Relaxed structures: I4/mcm Ta5Ge3(110) on P63/mmc Cd(0001)

1 cell of Ta5Ge3(110) on 5 of Cd(0001), with [001] along [1-100]; the film is strained by +4.6% and +0.4% in the plane and −1.4% along its normal. The learned potential PET-MAD placed the film on the substrate, for up to three pairs of terminations. DFT then relaxed up to 6 Å on each side of the interface, with the rest of the substrate held and the rest of the film rigid, and the same atoms of each slab alone.

The interface (25 Cd, 12 Ge and 20 Ta atoms), relaxed in r2SCAN+rVV10:
57
Lattice="0 5.1631 0 -7.4523 -2.5815 0 0 0 40.32" pbc="T T F"
Cd -5.966 -1.722 7.175
Cd -4.476 0.86 7.175
Cd -1.495 0.86 7.175
Cd -2.986 3.441 7.175
Cd -0.005 3.441 7.175
Cd -4.474 -0.859 9.987
Cd -5.965 1.722 9.987
Cd -2.984 1.722 9.987
Cd -0.003 1.722 9.987
Cd -1.493 4.304 9.987
Cd -5.962 -1.721 12.709
Cd -4.471 0.86 12.709
Cd -1.49 0.861 12.709
Cd -2.981 3.442 12.709
Cd 0 3.442 12.709
Cd -4.523 -0.884 15.279
Cd -1.466 4.285 15.289
Cd -2.991 1.684 15.467
Cd -7.429 -0.842 15.724
Cd -6.024 1.739 15.653
Cd -3.013 3.347 17.903
Cd -4.514 0.714 17.991
Cd -1.543 0.723 18.049
Cd -7.172 0.248 18.799
Cd -6.321 2.822 18.823
Ta -4.41 -0.992 20.445
Ge -3.021 1.552 20.524
Ta -1.627 4.138 20.459
Ta -5.622 1.455 21.375
Ta -0.412 1.498 21.374
Ge -5.498 -1.112 22.82
Ge -0.535 4.067 22.826
Ta -3.028 0.198 22.871
Ta -3.006 2.799 22.891
Ta -5.588 1.485 24.223
Ta -0.442 1.496 24.221
Ge -3.015 1.488 25.204
Ta -4.555 -1.079 25.33
Ta -1.483 4.061 25.33
Ge -6.744 0.197 26.337
Ge -6.747 2.779 26.335
Ta -4.534 1.492 27.355
Ta -1.504 1.485 27.358
Ge -3.013 4.064 27.505
Ta -5.6 -1.095 28.42
Ta -0.433 4.065 28.42
Ge -5.511 1.486 29.849
Ta -3.018 0.194 29.861
Ge -0.522 1.484 29.851
Ta -3.017 2.774 29.861
Ta -5.551 -1.096 31.231
Ta -0.48 4.064 31.231
Ta -4.522 1.484 32.299
Ta -1.514 1.486 32.299
Ge -3.011 4.067 32.301
Ge -6.736 0.196 33.336
Ge -6.743 2.778 33.333

The strained slab of I4/mcm Ta5Ge3(110) alone (12 Ge and 20 Ta atoms), relaxed in r2SCAN+rVV10:
32
Lattice="0 5.1631 0 -7.4523 -2.5815 0 0 0 26.88" pbc="T T F"
Ge -3.049 1.416 6.938
Ta -4.449 -1.181 7.09
Ta -1.649 4.013 7.089
Ta -5.621 1.387 8.048
Ta -0.476 1.443 8.047
Ge -5.511 -1.179 9.437
Ta -3.06 0.119 9.435
Ta -3.037 2.711 9.437
Ge -0.587 4.008 9.435
Ta -5.618 1.402 10.82
Ta -0.479 1.427 10.82
Ge -3.048 1.414 11.786
Ta -4.576 -1.159 11.946
Ta -1.521 3.987 11.944
Ge -6.775 0.124 12.938
Ge -6.778 2.706 12.936
Ta -4.565 1.419 13.956
Ta -1.535 1.412 13.96
Ge -3.044 3.991 14.106
Ta -5.631 -1.168 15.022
Ta -0.464 3.992 15.022
Ta -3.049 0.121 16.463
Ge -5.542 1.413 16.451
Ge -0.553 1.412 16.453
Ta -3.048 2.702 16.462
Ta -5.582 -1.169 17.832
Ta -0.511 3.991 17.832
Ta -4.553 1.411 18.9
Ta -1.545 1.413 18.901
Ge -3.042 3.995 18.902
Ge -6.767 0.124 19.937
Ge -6.774 2.705 19.934

The interface (25 Cd, 12 Ge and 20 Ta atoms), relaxed in r2SCAN+rVV10:
57
Lattice="0 5.1631 0 -7.4523 -2.5815 0 0 0 40.32" pbc="T T F"
Cd -5.966 -1.722 6.959
Cd -4.476 0.86 6.959
Cd -1.495 0.86 6.959
Cd -2.986 3.441 6.959
Cd -0.005 3.441 6.959
Cd -4.474 -0.859 9.772
Cd -5.965 1.722 9.772
Cd -2.984 1.722 9.772
Cd -0.003 1.722 9.772
Cd -1.493 4.304 9.772
Cd -5.962 -1.721 12.494
Cd -4.471 0.86 12.494
Cd -1.49 0.861 12.494
Cd -2.981 3.442 12.494
Cd 0 3.442 12.494
Cd -4.487 -0.794 15.046
Cd -0.028 1.694 15.135
Cd -1.519 4.258 15.129
Cd -3.13 1.8 15.403
Cd -6.128 1.599 15.895
Cd -1.412 0.815 17.61
Cd -5.749 -1.322 17.68
Cd -2.753 3.479 18.153
Cd -4.303 1.091 18.262
Cd -7.3 1.075 19.077
Ge -7.368 -1.504 19.872
Ta -5.092 -0.28 20.705
Ta -2.169 -0.203 20.667
Ge -3.626 2.366 20.774
Ta -6.215 2.221 21.738
Ta -1.051 2.506 21.736
Ge -6.103 -0.273 23.139
Ge -1.176 -0.156 23.122
Ta -3.669 1.063 23.156
Ta -3.607 3.659 23.165
Ta -6.212 2.35 24.546
Ta -1.064 2.371 24.547
Ge -3.637 2.355 25.488
Ta -5.152 -0.221 25.638
Ta -2.124 -0.23 25.634
Ge -7.368 -1.515 26.655
Ge -7.365 1.066 26.657
Ta -5.155 2.361 27.675
Ta -2.125 2.354 27.678
Ge -3.634 -0.229 27.825
Ta -6.215 -0.229 28.755
Ta -1.06 -0.223 28.755
Ge -6.133 2.321 30.148
Ge -1.147 2.392 30.149
Ta -3.625 1.066 30.188
Ta -3.656 3.643 30.193
Ta -6.209 -0.355 31.566
Ta -1.061 -0.099 31.57
Ge -3.63 -0.216 32.63
Ta -5.116 2.32 32.555
Ta -2.163 2.393 32.556
Ge -7.361 1.065 33.492

The strained slab of I4/mcm Ta5Ge3(110) alone (12 Ge and 20 Ta atoms), relaxed in r2SCAN+rVV10:
32
Lattice="0 5.1631 0 -7.4523 -2.5815 0 0 0 26.88" pbc="T T F"
Ge -7.377 -1.509 6.59
Ge -3.651 2.364 7.448
Ta -5.176 -0.263 7.528
Ta -2.127 -0.173 7.527
Ta -6.258 2.219 8.516
Ta -1.043 2.508 8.516
Ge -6.116 -0.279 9.938
Ge -1.186 -0.157 9.937
Ta -3.68 1.063 9.919
Ta -3.623 3.663 9.921
Ta -6.226 2.354 11.339
Ta -1.077 2.372 11.338
Ge -3.651 2.361 12.272
Ta -5.165 -0.214 12.421
Ta -2.138 -0.224 12.418
Ge -7.381 -1.508 13.438
Ge -7.379 1.073 13.441
Ta -5.168 2.368 14.459
Ta -2.138 2.361 14.462
Ge -3.648 -0.223 14.609
Ta -6.228 -0.223 15.538
Ta -1.074 -0.216 15.539
Ge -6.146 2.327 16.932
Ge -1.16 2.398 16.933
Ta -3.638 1.073 16.972
Ta -3.669 3.649 16.977
Ta -6.222 -0.348 18.35
Ta -1.074 -0.092 18.354
Ta -5.129 2.327 19.338
Ta -2.176 2.4 19.34
Ge -3.643 -0.21 19.414
Ge -7.375 1.072 20.275

The interface (25 Cd, 12 Ge and 20 Ta atoms), relaxed in r2SCAN+rVV10:
57
Lattice="0 5.1631 0 -7.4523 -2.5815 0 0 0 40.32" pbc="T T F"
Cd -5.966 -1.722 7.143
Cd -4.476 0.86 7.143
Cd -1.495 0.86 7.143
Cd -2.986 3.441 7.143
Cd -0.005 3.441 7.143
Cd -4.474 -0.859 9.955
Cd -5.965 1.722 9.955
Cd -2.984 1.722 9.955
Cd -0.003 1.722 9.955
Cd -1.493 4.304 9.955
Cd -5.962 -1.721 12.677
Cd -4.471 0.86 12.677
Cd -1.49 0.861 12.677
Cd -2.981 3.442 12.677
Cd 0 3.442 12.677
Cd -3 1.709 15.325
Cd -1.433 4.278 15.327
Cd -7.366 -0.786 15.382
Cd -4.5 -0.808 15.384
Cd -5.944 1.819 16.01
Cd -1.288 0.771 17.811
Cd -3.109 3.345 17.825
Cd -7.427 0.74 18.461
Cd -4.419 0.739 18.476
Cd -5.917 -1.803 18.853
Ge -2.188 0.569 20.378
Ge -2.153 3.159 20.379
Ta -7.417 -0.711 21.302
Ta -4.386 -0.737 21.294
Ge -5.901 1.823 21.361
Ta -3.352 1.873 22.411
Ta -0.993 4.459 22.419
Ta -5.9 -1.998 23.771
Ge -3.432 -0.715 23.767
Ta -5.895 0.567 23.794
Ge -0.911 1.874 23.771
Ta -3.328 1.882 25.191
Ta -1.014 4.45 25.194
Ge -5.897 1.878 26.129
Ta -7.412 -0.698 26.278
Ta -4.384 -0.707 26.275
Ge -2.175 0.59 27.295
Ge -2.173 3.171 27.297
Ta -7.415 1.884 28.315
Ta -4.385 1.878 28.319
Ge -5.897 -0.703 28.467
Ta -3.319 -0.704 29.406
Ta -1.027 1.88 29.406
Ta -5.901 -1.999 30.837
Ta -5.9 0.592 30.835
Ge -3.399 1.878 30.795
Ge -0.953 4.459 30.792
Ta -3.34 -0.699 32.207
Ta -1.008 1.877 32.205
Ta -7.269 1.882 33.116
Ta -4.529 1.887 33.121
Ge -5.897 -0.702 33.299

The strained slab of I4/mcm Ta5Ge3(110) alone (12 Ge and 20 Ta atoms), relaxed in r2SCAN+rVV10:
32
Lattice="0 5.1631 0 -7.4523 -2.5815 0 0 0 26.88" pbc="T T F"
Ge -2.164 0.602 6.949
Ge -2.164 3.184 6.942
Ta -7.423 -0.684 7.995
Ta -4.359 -0.694 7.994
Ge -5.891 1.893 7.952
Ta -3.352 1.9 9.027
Ta -0.978 4.466 9.027
Ta -5.892 -1.969 10.425
Ge -3.401 -0.689 10.419
Ta -5.89 0.591 10.423
Ge -0.928 1.892 10.42
Ta -3.319 1.898 11.855
Ta -1.01 4.469 11.856
Ge -5.891 1.891 12.77
Ta -7.405 -0.685 12.92
Ta -4.378 -0.694 12.916
Ge -2.169 0.602 13.936
Ge -2.166 3.184 13.939
Ta -7.408 1.897 14.957
Ta -4.378 1.89 14.96
Ge -5.89 -0.69 15.108
Ta -3.313 -0.691 16.047
Ta -1.02 1.892 16.048
Ge -3.393 1.891 17.437
Ge -0.946 4.472 17.433
Ta -5.894 -1.987 17.479
Ta -5.894 0.605 17.477
Ta -3.333 -0.687 18.848
Ta -1.001 1.889 18.847
Ta -7.263 1.895 19.757
Ta -4.522 1.899 19.763
Ge -5.891 -0.69 19.94
